Relaxed structures from a DFT study of the etch step (*N)2SiF2 + HF(g) → (*N)SiF3 + *NH (HF breaking the Si-N back bond; once the site has reacted with 1 HF; the site also has a dative bond to *NH) on amorphous Si3N4 with 4.3 NH2 and 4.3 NH per nm²

They can include metastable forms, forms that only their symmetry keeps from distorting, and reference structures, such as a clean host or a free molecule. Many lattices were held, and may come from another functional. Learned potentials proposed many of the starting structures, and made any amorphous part.

A slab (3 F, 28 H, 45 N and 31 Si atoms), relaxed in r2SCAN+rVV10 with the first 39 atoms held:
107
Lattice="10.7284 0 0 0.5929 10.8538 0 0 0 22.5" pbc="T T F"
H 2.188 4.547 6
H 5.754 2.33 6.18
H 10.494 4.261 6.169
H 3.997 7.335 6.398
H 6.981 8.052 6.418
H 3.483 2.948 6.589
H 6.258 10.457 6.727
H 5.228 4.859 6.786
Si 1.007 4.577 6.898
H 1.956 8.568 7.009
H 10.335 1.802 7.179
N 3.734 6.919 7.282
Si 5.192 1.868 7.478
N 3.711 2.662 7.536
N 8.811 6.255 7.483
H 2.967 10.382 7.474
N 5.474 0.144 7.553
H 8.732 0.884 7.606
H 11.187 8.916 7.608
N 0.959 6.191 7.706
Si 7.428 7.49 7.714
N 8.138 0.096 7.828
Si 4.791 5.75 7.882
Si 2.231 7.385 7.867
N 10.335 8.554 8.019
N 1.193 3.546 8.275
Si 10.277 6.88 8.401
N 3.258 10.443 8.433
Si 10.619 2.415 8.501
N 6.178 6.616 8.522
Si 6.697 0.455 8.707
N 6.376 2.136 8.839
Si 2.889 3.427 8.774
Si 9.291 9.658 8.783
Si 8.696 4.95 8.914
N 7.897 8.588 8.904
N 9.094 3.269 8.985
N 3.942 4.813 9.137
N 2.371 7.853 9.543
Si 2.217 0.789 9.616
N 0.505 1.135 9.586
Si 3.454 9.273 9.659
N 9.793 5.975 9.783
Si 7.534 3.009 9.855
N 7.283 4.741 9.927
N 2.992 2.3 10.039
N 4.948 8.635 9.99
Si 6.6 8.933 9.995
Si 6.401 6.189 10.216
N 7.06 10.535 10.345
N 9.636 10.472 10.319
Si 3.855 5.095 10.839
N 3.361 10.581 10.836
Si 10.503 0.243 10.935
Si 1.949 7.097 11.102
N 8.34 2.396 11.233
F 5.987 2.623 11.167
N 2.241 5.358 11.248
N 4.988 6.231 11.221
N 6.873 7.656 11.161
Si 10.005 5.782 11.447
Si 8.386 10.317 11.473
Si 4.783 7.938 11.631
N 0.938 9.632 11.623
Si 3.238 2.408 11.724
N 11.09 7.057 11.764
H 7.761 1.859 11.875
N 10.54 4.194 11.853
N 4.167 3.869 12.125
N 3.057 7.992 12.151
Si 9.633 2.775 12.275
N 8.904 8.85 12.343
N 10.47 1.253 12.352
N 4.386 1.373 12.418
Si 10.581 8.559 12.425
Si 4.22 10.726 12.36
Si 1.395 4.338 12.459
N 8.697 6.057 12.519
Si 7.844 7.517 12.58
N 1.912 2.688 12.702
Si 5.486 2.815 12.732
H 8.112 5.248 12.714
N 5.173 9.317 12.689
N 7.27 0.407 12.839
H 6.262 0.519 12.867
H 3.73 4.344 12.934
Si 2.081 9.295 12.889
H 6.131 9.551 12.913
F 6.605 3.994 12.962
Si 1.136 1.29 13.428
N 2.823 10.753 13.41
H 7.632 0.136 13.744
N 9.186 3.081 13.92
N 1.825 5.062 13.949
N 0.777 8.748 13.892
N 6.945 7.449 14.022
H 9.004 4.049 14.15
H 1.749 6.064 14.066
F 5.553 2.476 14.311
H 8.448 2.511 14.318
H 6.143 8.005 14.269
H 7.096 6.676 14.65
H 0.802 8.114 14.677
H 1.641 4.554 14.804
N 0.771 1.555 15.06
H 10.648 2.05 15.286
H 1.028 0.847 15.729
